Relaxed structures: Fm-3m TiC(100) on P42/mnm MoO2(001)

5 cells of TiC(100) on 2 of MoO2(001), with [031] along [110]; the film is strained by +1.6% and +1.6% in the plane and −0.5% along its normal. The learned potential PET-MAD placed the film on the substrate, for up to three pairs of terminations. DFT then relaxed up to 6 Å on each side of the interface, with the rest of the substrate held and the rest of the film rigid, and the same atoms of each slab alone.

The interface (30 C, 18 Mo, 36 O and 30 Ti atoms), relaxed in r2SCAN+rVV10:
114
Lattice="4.912 4.912 0 -4.912 4.912 0 0 0 38.4" pbc="T T F"
O 1.306 1.305 7.358
O -1.305 3.607 7.35
O 3.607 3.607 7.35
O 1.306 6.217 7.358
Mo -0.002 4.91 7.603
Mo 4.91 4.91 7.603
Mo -2.457 7.364 8.711
Mo 2.455 7.364 8.711
O 1.086 3.823 8.753
O -1.088 5.999 8.758
O 3.824 5.999 8.758
O 1.086 8.735 8.753
O -1.377 3.534 10.039
O 3.535 3.535 10.039
Mo 0 4.91 10.046
O -3.534 6.287 10.04
O 1.378 6.287 10.04
Mo 0.001 9.822 10.046
Mo -2.455 7.365 11.274
Mo 2.457 7.365 11.274
O 1.057 3.852 11.452
O -1.061 5.97 11.453
O 3.851 5.97 11.453
O 1.057 8.764 11.452
Mo 0 0 12.861
O 1.382 1.382 12.861
O -1.382 3.53 12.861
O 3.53 3.53 12.861
Mo 0 4.912 12.861
O 1.382 6.294 12.861
O 1.092 3.824 14.143
O -1.09 6.014 14.125
O -1.083 1.097 14.165
O -3.829 3.836 14.176
Mo -2.448 7.374 14.24
Mo 2.441 7.38 14.246
Mo -0.005 0.03 15.397
Mo -0.002 4.926 15.378
O -3.501 6.27 15.542
O -1.34 8.459 15.509
O -1.403 3.582 15.565
O 1.343 6.318 15.555
Mo -2.486 2.512 16.748
O 1.073 3.789 16.695
O -1.082 6.026 16.69
O -1.07 1.083 16.792
Mo -2.328 7.301 16.76
O 0.982 8.817 17.058
O 1.367 1.646 18.28
O 3.198 3.884 18.303
Mo 4.731 5.039 18.349
O -1.324 3.009 18.381
Mo 0.402 3.615 18.518
O 0.259 5.378 18.564
C -0.196 0.411 20.273
C 0.808 3.42 20.414
Ti -3.044 6.301 20.427
Ti -1.318 2.465 20.52
Ti 2.82 4.332 20.488
C -2.181 4.428 20.517
C 1.797 6.415 20.521
C -1.148 7.297 20.534
Ti -0.177 5.476 20.556
Ti 0.835 8.27 20.645
C -1.134 2.429 22.602
Ti 0.81 3.403 22.646
C 2.779 4.387 22.598
C -0.156 5.366 22.645
C -3.136 6.366 22.596
C 0.803 8.341 22.645
Ti -0.164 0.48 22.668
Ti -2.133 4.417 22.672
Ti 1.807 6.336 22.672
Ti -1.169 7.345 22.675
C -0.169 0.474 24.758
Ti -1.148 2.436 24.791
C 0.82 3.417 24.771
C -2.131 4.397 24.773
Ti 2.782 4.395 24.79
Ti -0.163 5.375 24.793
Ti -3.118 6.369 24.786
C 1.805 6.364 24.774
C -1.153 7.344 24.778
Ti 0.82 8.325 24.797
Ti -0.164 0.47 26.926
C -1.146 2.432 26.932
Ti 0.818 3.417 26.926
Ti -2.129 4.399 26.926
C 2.784 4.396 26.932
C -0.164 5.379 26.932
C -3.111 6.361 26.932
Ti 1.8 6.364 26.926
Ti -1.147 7.347 26.926
C 0.819 8.326 26.932
C -0.166 0.468 29.072
Ti -1.146 2.435 29.059
C 0.817 3.415 29.072
C -2.131 4.397 29.072
Ti 2.783 4.399 29.059
Ti -0.164 5.382 29.059
Ti -3.111 6.364 29.059
C 1.799 6.362 29.072
C -1.148 7.344 29.072
Ti 0.818 8.329 29.059
Ti -0.165 0.469 31.132
Ti 0.817 3.416 31.132
Ti -2.13 4.399 31.132
Ti 1.8 6.364 31.132
Ti -1.147 7.346 31.132
C -1.147 2.433 31.226
C 2.782 4.397 31.226
C -0.165 5.38 31.226
C -3.112 6.362 31.226
C 0.818 8.327 31.226

The strained slab of Fm-3m TiC(100) alone (30 C and 30 Ti atoms), relaxed in r2SCAN+rVV10:
60
Lattice="4.912 4.912 0 -4.912 4.912 0 0 0 24" pbc="T T F"
C -0.116 0.794 6.631
C 0.866 3.741 6.631
C -2.081 4.724 6.631
C 1.848 6.689 6.631
C -1.099 7.671 6.631
Ti -1.099 2.759 6.716
Ti 2.831 4.724 6.716
Ti -0.116 5.706 6.716
Ti -3.063 6.689 6.716
Ti 0.866 8.654 6.716
Ti -0.116 0.795 8.792
C -1.099 2.759 8.775
Ti 0.866 3.742 8.792
Ti -2.081 4.724 8.792
C 2.831 4.724 8.775
C -0.116 5.706 8.775
C -3.063 6.689 8.775
Ti 1.849 6.689 8.792
Ti -1.098 7.671 8.792
C 0.866 8.653 8.775
C -0.116 0.794 10.918
Ti -1.098 2.759 10.93
C 0.867 3.741 10.918
C -2.081 4.724 10.918
Ti 2.832 4.724 10.93
Ti -0.116 5.706 10.93
Ti -3.063 6.689 10.93
C 1.849 6.688 10.918
C -1.098 7.671 10.918
Ti 0.867 8.654 10.93
Ti -0.116 0.795 13.072
C -1.097 2.757 13.079
Ti 0.867 3.743 13.072
Ti -2.08 4.725 13.072
C 2.832 4.722 13.079
C -0.115 5.704 13.079
C -3.062 6.687 13.079
Ti 1.849 6.69 13.072
Ti -1.098 7.672 13.072
C 0.867 8.652 13.079
C -0.117 0.793 15.219
Ti -1.098 2.76 15.205
C 0.865 3.74 15.219
C -2.082 4.723 15.219
Ti 2.832 4.725 15.205
Ti -0.115 5.707 15.205
Ti -3.062 6.69 15.205
C 1.848 6.687 15.219
C -1.1 7.67 15.219
Ti 0.867 8.654 15.205
Ti -0.116 0.795 17.278
Ti 0.866 3.742 17.278
Ti -2.081 4.724 17.278
Ti 1.849 6.689 17.278
Ti -1.099 7.671 17.278
C -1.099 2.758 17.372
C 2.831 4.723 17.372
C -0.116 5.705 17.372
C -3.063 6.688 17.372
C 0.866 8.653 17.372
